Relaxed point defects in Rb2Cu2SnTe4 (Ibam)

Each is one defect in a periodic cell, named by the atoms that it adds and removes. Nearby atoms may have rearranged, and its site needn't be the most stable one. Unless it was free, the lattice is the bulk crystal's, which may come from another functional.

Te in place of one Rb atom (Cu12Rb11Sn6Te25, charge -4, atomic moments summing to 0.7 μB), relaxed in r2SCAN+rVV10:
54
Lattice="0 12.9481 0 8.8653 6.4741 -7.5707 -8.8653 6.4741 -7.5707" pbc="T T T"
Te -1.408 11.307 -13.148
Te 1.306 14.933 -13.098
Te -1.435 17.796 -12.962
Te 1.441 21.345 -13.03
Cu -2.82 22.8 -11.576
Cu -2.921 16.056 -11.486
Cu -0.076 9.752 -11.389
Sn 0.143 12.93 -11.376
Cu 2.749 16.117 -11.315
Cu -0.136 16.282 -11.257
Sn -2.963 19.397 -11.326
Sn 2.834 19.411 -11.348
Cu 2.68 9.788 -11.17
Te -4.199 11.253 -9.893
Te -1.568 14.578 -9.787
Te 4.406 14.71 -9.804
Te -4.477 17.684 -9.762
Te -1.557 21.224 -9.771
Te 4.399 21.221 -9.692
Te 1.368 17.596 -9.558
Te 1.278 11.132 -9.491
Rb 7.335 8.2 -7.679
Rb 4.522 17.865 -7.699
Rb 1.421 7.869 -7.626
Te -7.46 10.746 -7.606
Rb 4.425 11.398 -7.637
Rb 1.459 14.447 -7.607
Rb 7.538 14.468 -7.644
Rb -4.559 8.307 -7.539
Rb -4.583 14.089 -7.481
Rb -7.27 18.062 -7.536
Rb -1.599 11.434 -7.405
Rb -1.573 17.691 -7.449
Te 1.444 10.995 -5.64
Te -1.502 8.141 -5.454
Te 4.433 8.137 -5.466
Te 1.554 4.705 -5.376
Te 4.453 14.597 -5.445
Te -4.556 4.626 -5.262
Te -1.435 14.567 -5.343
Te -4.325 11.109 -5.15
Cu -0.039 9.649 -3.864
Cu 3.028 9.852 -3.922
Cu -0.191 3.382 -3.826
Sn -3.054 6.466 -3.848
Sn 0.432 12.95 -3.815
Cu 3.193 16.084 -3.783
Sn 2.99 6.462 -3.746
Cu -2.817 16.029 -3.684
Cu -2.654 9.831 -3.64
Te 1.556 8.314 -2.258
Te -1.438 4.962 -2.198
Te 1.445 2.161 -2.069
Te -1.219 11.295 -2.121

Te in place of one Cu atom (Cu11Rb12Sn6Te25, charge +1), relaxed in r2SCAN+rVV10:
54
Lattice="0 12.9481 0 8.8653 6.4741 -7.5707 -8.8653 6.4741 -7.5707" pbc="T T T"
Te -1.856 17.798 -13.163
Te 1.624 14.656 -12.98
Te -1.331 24.02 -12.967
Te 1.488 21.009 -12.88
Sn 0.08 12.942 -11.523
Cu -3.2 16.087 -11.47
Cu -3.073 9.89 -11.38
Cu 3.255 15.993 -11.417
Sn 3.164 19.377 -11.409
Sn -3.181 19.526 -11.371
Cu 2.817 9.807 -11.275
Cu 0.065 22.441 -11.299
Te -0.57 16.84 -10.741
Te -1.786 14.429 -9.924
Te -4.418 11.365 -9.781
Te -4.498 17.712 -9.76
Te -1.594 21.137 -9.795
Te 4.494 21.197 -9.831
Te 1.335 11.244 -9.742
Te 4.598 14.66 -9.714
Te 2.03 17.669 -9.518
Rb 1.406 7.959 -7.754
Rb 4.244 11.41 -7.763
Rb 1.504 14.445 -7.709
Rb 7.424 7.986 -7.589
Rb -7.4 11.369 -7.558
Rb 7.488 14.538 -7.58
Rb -7.328 17.925 -7.577
Rb -4.421 7.96 -7.541
Rb -1.501 11.292 -7.547
Rb -4.43 14.54 -7.419
Rb -1.499 17.94 -7.43
Rb 4.655 17.946 -7.32
Te 4.304 8.191 -5.541
Te -4.352 11.169 -5.49
Te -1.347 14.665 -5.485
Te 4.377 14.769 -5.473
Te 1.472 4.74 -5.35
Te -1.425 8.115 -5.358
Te 1.439 11.145 -5.424
Te -4.436 4.672 -5.301
Sn -2.912 6.402 -3.76
Sn 2.883 6.538 -3.811
Cu -2.873 9.804 -3.835
Cu 2.938 9.818 -3.798
Sn 0.089 12.96 -3.827
Cu -2.753 16.041 -3.843
Cu 3.015 16.129 -3.762
Cu -0.039 3.35 -3.739
Cu -0.045 9.577 -3.736
Te -1.457 11.3 -2.233
Te 1.521 14.692 -2.197
Te -1.473 4.716 -2.102
Te 1.531 8.254 -2.126

Rb in place of one Te atom (Cu12Rb13Sn6Te23, charge +1), loosely relaxed in r2SCAN+rVV10:
54
Lattice="0 12.9481 0 8.8653 6.4741 -7.5707 -8.8653 6.4741 -7.5707" pbc="T T T"
Te -1.498 17.486 -13.117
Te 1.592 21.18 -13.133
Te -1.553 11.173 -13.018
Sn -0.005 13.087 -11.616
Cu 0.183 22.703 -11.63
Sn 2.91 19.456 -11.455
Sn -2.86 19.281 -11.437
Cu -3.098 22.73 -11.441
Cu 2.846 9.89 -11.298
Cu -3.075 16 -11.325
Cu -0.538 16.492 -10.983
Cu 3.707 16.707 -10.734
Te -1.321 21.164 -10.087
Te 1.467 17.64 -9.87
Te -4.425 11.307 -9.819
Te 1.297 11.268 -9.775
Te 4.315 21.108 -9.766
Te -1.568 14.548 -9.737
Te -4.344 17.718 -9.671
Te 4.539 14.613 -9.636
Rb -4.205 8.088 -8.205
Rb -7.444 11.596 -7.761
Rb -4.405 14.503 -7.687
Rb -7.399 17.728 -7.679
Rb 1.352 8.033 -7.625
Rb 4.239 11.347 -7.589
Rb 1.456 14.42 -7.62
Rb 7.221 7.863 -7.543
Rb -1.498 11.424 -7.55
Rb -1.401 17.772 -7.504
Rb 7.386 14.481 -7.394
Rb 4.364 17.858 -7.438
Te -1.625 8.148 -5.525
Te -4.473 11.223 -5.502
Te -4.436 4.712 -5.353
Te 4.304 8.207 -5.428
Te 1.462 4.541 -5.269
Rb -6.075 8.01 -5.285
Te 1.437 11.208 -5.25
Te 4.338 14.495 -5.315
Te -1.492 14.619 -5.327
Cu -0.222 9.588 -3.903
Cu -2.833 9.906 -3.936
Sn -2.915 6.43 -3.783
Sn 2.853 6.467 -3.838
Cu -0.189 3.31 -3.658
Cu 3.083 9.861 -3.697
Sn -0.005 12.961 -3.688
Cu -2.952 16.001 -3.699
Cu 3.02 15.966 -3.649
Te 1.375 8.233 -2.3
Te -1.542 11.216 -2.171
Te -1.607 4.732 -2.079
Te 1.38 1.766 -1.982

Cu in place of one Te atom (Cu13Rb12Sn6Te23, charge +1), relaxed in r2SCAN+rVV10:
54
Lattice="0 12.9481 0 8.8653 6.4741 -7.5707 -8.8653 6.4741 -7.5707" pbc="T T T"
Te -1.46 17.688 -13.061
Te -1.073 11.576 -12.997
Te 1.623 21.273 -12.978
Sn 0.559 13.564 -11.566
Cu -2.545 10.053 -11.511
Sn 2.891 19.321 -11.47
Cu 0.133 9.826 -11.441
Sn -2.842 19.481 -11.393
Cu -2.887 16.017 -11.303
Cu 2.895 15.745 -11.213
Cu 2.908 9.933 -11.147
Cu -0.36 16.456 -11.13
Cu 3.082 12.721 -11.038
Te -4.403 11.181 -9.949
Te -1.348 21.26 -9.872
Te 1.528 17.523 -9.821
Te -4.334 17.758 -9.805
Te 4.317 21.022 -9.783
Te 4.472 14.505 -9.669
Te -1.391 14.568 -9.734
Te 1.352 11.371 -9.635
Rb -7.358 17.768 -7.901
Rb -4.481 8.004 -7.802
Rb -7.414 11.511 -7.816
Rb -4.423 14.528 -7.758
Rb 7.273 8.048 -7.552
Rb 1.461 8.062 -7.587
Rb -1.436 17.809 -7.615
Rb -1.651 11.444 -7.53
Rb 4.343 11.382 -7.497
Rb 1.5 14.479 -7.374
Rb 7.483 14.576 -7.442
Rb 4.536 17.925 -7.413
Te -1.551 8.16 -5.579
Te 1.494 4.739 -5.449
Te -4.584 4.857 -5.364
Te 4.379 8.312 -5.38
Te -4.761 10.83 -5.443
Te -1.6 14.732 -5.357
Te 1.334 11.267 -5.315
Te 4.555 14.83 -5.3
Sn -2.835 6.463 -3.857
Sn 2.956 6.487 -3.86
Cu -0.208 9.54 -3.887
Cu -3.021 9.684 -3.88
Cu 0.038 3.378 -3.821
Cu 2.963 9.932 -3.779
Cu 2.754 16.014 -3.751
Cu -3.173 16.065 -3.757
Sn -0.208 12.953 -3.747
Te 1.423 8.214 -2.315
Te -1.561 4.668 -2.222
Te -1.639 11.111 -2.237
Te 1.32 14.645 -2.116

Cu in place of one Te atom (Cu13Rb12Sn6Te23, charge -1), loosely relaxed in r2SCAN+rVV10:
54
Lattice="0 12.9481 0 8.8653 6.4741 -7.5707 -8.8653 6.4741 -7.5707" pbc="T T T"
Te -1.083 11.584 -12.954
Te -1.442 17.6 -13.003
Te 1.453 21.185 -12.985
Cu -2.567 10.065 -11.478
Sn 0.521 13.607 -11.513
Cu 0.09 9.793 -11.396
Sn 2.786 19.287 -11.443
Sn -2.781 19.463 -11.401
Cu 2.915 9.946 -11.296
Cu 2.416 15.589 -11.28
Cu -2.873 16.01 -11.256
Cu -0.241 16.284 -11.16
Cu 3.188 12.752 -11.137
Te -4.4 11.202 -9.904
Te 4.411 14.625 -9.855
Te 4.31 21.032 -9.911
Te -4.293 17.795 -9.773
Te -1.392 21.252 -9.841
Te 1.413 11.41 -9.721
Te 1.409 17.575 -9.715
Te -1.46 14.564 -9.639
Rb -7.441 11.447 -7.867
Rb -7.341 17.697 -7.817
Rb -4.499 8.013 -7.696
Rb 7.397 14.414 -7.67
Rb 7.292 7.851 -7.568
Rb 1.522 8.201 -7.617
Rb -4.476 14.617 -7.586
Rb 4.317 11.482 -7.49
Rb -1.622 11.596 -7.54
Rb -1.462 17.935 -7.504
Rb 4.46 17.859 -7.496
Rb 1.561 14.527 -7.446
Te -1.546 8.513 -5.928
Te -4.517 4.906 -5.433
Te 4.416 8.302 -5.389
Te -4.879 10.792 -5.383
Te 1.417 4.68 -5.271
Te 1.45 11.359 -5.324
Te -1.516 14.762 -5.344
Te 4.611 14.836 -5.31
Cu -0.223 9.54 -4.004
Cu -2.924 9.595 -3.977
Sn -2.422 6.468 -3.856
Sn 2.973 6.499 -3.856
Cu -3.135 3.272 -3.809
Cu 3.067 9.974 -3.791
Sn -0.125 12.971 -3.735
Cu 2.815 15.982 -3.684
Cu -0.069 3.371 -3.591
Te 1.418 8.271 -2.385
Te -1.616 11.117 -2.295
Te 1.449 14.54 -2.057
Te -1.708 4.3 -1.837

Sn in place of one Rb atom (Cu12Rb11Sn7Te24, charge +1), relaxed in r2SCAN+rVV10:
54
Lattice="0 12.9481 0 8.8653 6.4741 -7.5707 -8.8653 6.4741 -7.5707" pbc="T T T"
Sn 1.452 17.641 -13.664
Te 1.476 14.565 -13.113
Te -1.609 17.552 -12.981
Te 1.569 20.917 -12.974
Te -1.458 11.047 -12.783
Cu 2.88 16.076 -11.523
Cu 0.207 16.426 -11.451
Cu 2.945 9.831 -11.368
Sn -0.032 12.937 -11.365
Cu 0.242 22.418 -11.366
Cu -3.146 15.972 -11.31
Sn -2.871 19.468 -11.349
Sn 3.208 19.539 -11.195
Cu -3.149 9.862 -11.133
Te -4.462 17.765 -9.859
Te 1.497 11.246 -9.803
Te 4.345 14.673 -9.84
Te -1.297 14.87 -9.819
Te 1.623 17.738 -9.751
Te -1.423 21.177 -9.758
Te 4.433 8.415 -9.597
Te -4.714 11.17 -9.573
Rb -4.546 7.973 -7.771
Rb -4.442 14.442 -7.793
Rb 7.418 8.054 -7.695
Rb -1.542 11.412 -7.731
Rb 7.535 14.368 -7.73
Rb -1.458 17.859 -7.595
Rb 4.376 11.484 -7.537
Rb -7.397 17.782 -7.531
Rb 4.542 17.852 -7.486
Rb 1.421 7.979 -7.441
Rb 1.506 14.475 -7.439
Te -1.706 8.122 -5.515
Te 1.371 11.139 -5.512
Te 4.626 14.688 -5.47
Te -4.408 17.543 -5.473
Te 1.477 4.65 -5.412
Te 4.431 8.007 -5.361
Te -1.569 14.553 -5.405
Te -4.335 11.271 -5.292
Cu -0.244 9.544 -3.971
Cu -0.199 3.339 -3.858
Cu 3.038 9.854 -3.949
Cu 3.085 16 -3.89
Sn -3.07 6.39 -3.82
Sn 0.002 12.866 -3.835
Cu -2.86 16.077 -3.757
Sn 2.822 6.396 -3.74
Cu -2.89 9.754 -3.723
Te 1.463 8.372 -2.372
Te 1.412 14.715 -2.351
Te -1.45 4.841 -2.197
Te -1.448 11.194 -2.15

Sn in place of one Cu atom (Cu11Rb12Sn7Te24, charge +3), loosely relaxed in r2SCAN+rVV10:
54
Lattice="0 12.9481 0 8.8653 6.4741 -7.5707 -8.8653 6.4741 -7.5707" pbc="T T T"
Te -1.297 24.055 -13.252
Te -1.488 17.773 -13.126
Te 1.533 21.18 -12.974
Te 1.713 14.397 -12.717
Cu -3.148 16.031 -11.595
Cu -2.908 22.824 -11.601
Sn -0.006 12.57 -11.354
Sn 0.022 16.228 -11.355
Sn 2.979 19.461 -11.415
Cu 0.086 22.609 -11.41
Sn -2.894 19.482 -11.277
Cu 2.815 9.829 -11.148
Cu 3.148 15.97 -11.136
Te -1.701 14.435 -10.007
Te -4.195 11.401 -9.948
Te -1.49 21.308 -9.807
Te -4.155 17.575 -9.734
Te 4.368 21.095 -9.721
Te 1.492 17.801 -9.583
Te 1.319 11.121 -9.47
Te 4.565 14.731 -9.476
Rb -7.332 11.504 -7.921
Rb -7.242 17.905 -7.905
Rb -4.434 8.042 -7.699
Rb 7.449 7.998 -7.593
Rb 4.326 11.421 -7.573
Rb 7.574 14.483 -7.618
Rb 1.288 7.986 -7.521
Rb -4.423 14.527 -7.537
Rb 1.43 14.452 -7.546
Rb 4.501 17.905 -7.489
Rb -1.62 11.382 -7.24
Rb -1.498 17.93 -7.218
Te 4.299 8.245 -5.642
Te -4.677 11.037 -5.375
Te 4.518 14.557 -5.436
Te -1.541 14.725 -5.392
Te 1.577 4.661 -5.32
Te -1.59 8.179 -5.339
Te 1.456 11.233 -5.294
Te -4.651 4.828 -5.219
Sn 2.978 6.565 -3.868
Cu -0.13 3.415 -3.78
Cu -0.131 9.629 -3.785
Cu 3.087 9.893 -3.784
Sn 0.017 13.064 -3.786
Cu -3.075 16.066 -3.772
Cu 3.243 16.08 -3.826
Sn -3.064 6.522 -3.696
Cu -3.007 9.851 -3.742
Te 1.54 8.283 -2.261
Te -1.617 4.73 -2.157
Te -1.498 11.318 -2.24
Te 1.53 14.812 -2.237

Sn in place of one Cu atom (Cu11Rb12Sn7Te24, charge +1), relaxed in r2SCAN+rVV10:
54
Lattice="0 12.9481 0 8.8653 6.4741 -7.5707 -8.8653 6.4741 -7.5707" pbc="T T T"
Te -1.268 11.114 -12.927
Te 1.52 20.914 -12.877
Te 1.545 14.818 -12.791
Cu -3.144 16.151 -11.581
Sn -3.044 19.381 -11.469
Cu -2.955 9.805 -11.355
Cu 2.821 9.815 -11.356
Sn -0.034 12.999 -11.359
Sn -0.02 16.911 -11.312
Cu 0.109 22.403 -11.343
Cu 3.154 16.177 -11.171
Sn 3.139 19.365 -11.245
Te -1.611 14.786 -9.9
Te 1.306 11.215 -9.761
Te -4.381 11.275 -9.769
Te -1.505 21.021 -9.843
Te 4.512 21.279 -9.839
Te 4.589 14.678 -9.686
Te -4.342 17.687 -9.715
Te 2.052 17.758 -9.229
Rb 4.139 11.47 -7.858
Rb 1.418 8.079 -7.665
Rb -7.446 11.415 -7.699
Rb 1.528 14.426 -7.654
Rb -7.346 17.822 -7.692
Rb -4.461 7.999 -7.621
Rb 7.341 7.936 -7.542
Rb -1.523 11.31 -7.47
Rb -4.426 14.478 -7.517
Rb 7.46 14.539 -7.528
Rb -1.4 17.888 -7.449
Rb 4.713 17.907 -7.164
Te 6.879 11.248 -5.906
Te 4.271 8.176 -5.484
Te -1.384 14.612 -5.513
Te -4.495 4.724 -5.39
Te -1.493 8.126 -5.424
Te -4.475 11.174 -5.446
Te 4.369 14.707 -5.367
Te 1.502 4.653 -5.298
Te 1.471 11.165 -5.321
Cu -2.935 9.809 -3.868
Cu -2.795 16.048 -3.943
Cu -0.09 3.307 -3.762
Sn -2.984 6.438 -3.809
Sn 2.908 6.476 -3.774
Cu -0.109 9.561 -3.781
Sn 0.019 12.949 -3.787
Cu 3.018 9.842 -3.714
Cu 2.97 16.031 -3.662
Te -1.543 4.722 -2.197
Te 1.481 8.226 -2.174
Te -1.53 11.255 -2.235
Te 1.412 14.665 -2.106

Sn in place of one Cu atom (Cu11Rb12Sn7Te24, charge +2, atomic moments summing to 0.7 μB), relaxed in r2SCAN+rVV10:
54
Lattice="0 12.9481 0 8.8653 6.4741 -7.5707 -8.8653 6.4741 -7.5707" pbc="T T T"
Te -1.716 17.811 -13.258
Te -1.333 24.092 -13.061
Te 1.548 21.06 -12.985
Te 1.751 14.396 -12.841
Cu -2.953 9.864 -11.46
Cu -3.101 16.102 -11.54
Sn 0.155 16.464 -11.477
Cu 0.111 22.486 -11.437
Sn -0.003 12.781 -11.339
Sn -2.955 19.473 -11.333
Sn 3.059 19.467 -11.338
Cu 2.782 9.826 -11.22
Cu 3.086 16.004 -11.18
Te -1.54 14.694 -9.919
Te -4.322 11.338 -9.836
Te -1.459 21.206 -9.823
Te -4.282 17.668 -9.724
Te 4.431 21.201 -9.736
Te 1.288 11.144 -9.588
Te 4.535 14.699 -9.563
Te 1.685 17.848 -9.454
Rb -7.388 11.464 -7.785
Rb -7.293 17.861 -7.755
Rb -4.444 8.034 -7.744
Rb 4.236 11.425 -7.674
Rb 7.421 7.989 -7.577
Rb -4.409 14.491 -7.601
Rb 7.519 14.552 -7.602
Rb 1.353 8.034 -7.503
Rb 1.477 14.449 -7.538
Rb 4.565 17.904 -7.386
Rb -1.602 11.344 -7.339
Rb -1.469 17.889 -7.346
Te 4.349 8.194 -5.526
Te -1.599 8.132 -5.405
Te -4.594 11.091 -5.357
Te -1.492 14.638 -5.424
Te 4.468 14.636 -5.419
Te -4.557 4.714 -5.276
Te 1.514 4.667 -5.315
Te 1.454 11.184 -5.315
Cu -0.177 3.373 -3.771
Sn 2.935 6.517 -3.819
Cu -0.184 9.582 -3.824
Cu -2.962 9.811 -3.769
Cu 3.092 9.872 -3.776
Sn 0.023 12.981 -3.783
Cu -2.897 16.055 -3.804
Cu 3.121 16.068 -3.782
Sn -3.069 6.478 -3.746
Te 1.5 8.282 -2.257
Te -1.576 4.779 -2.155
Te -1.504 11.28 -2.217
Te 1.461 14.762 -2.217
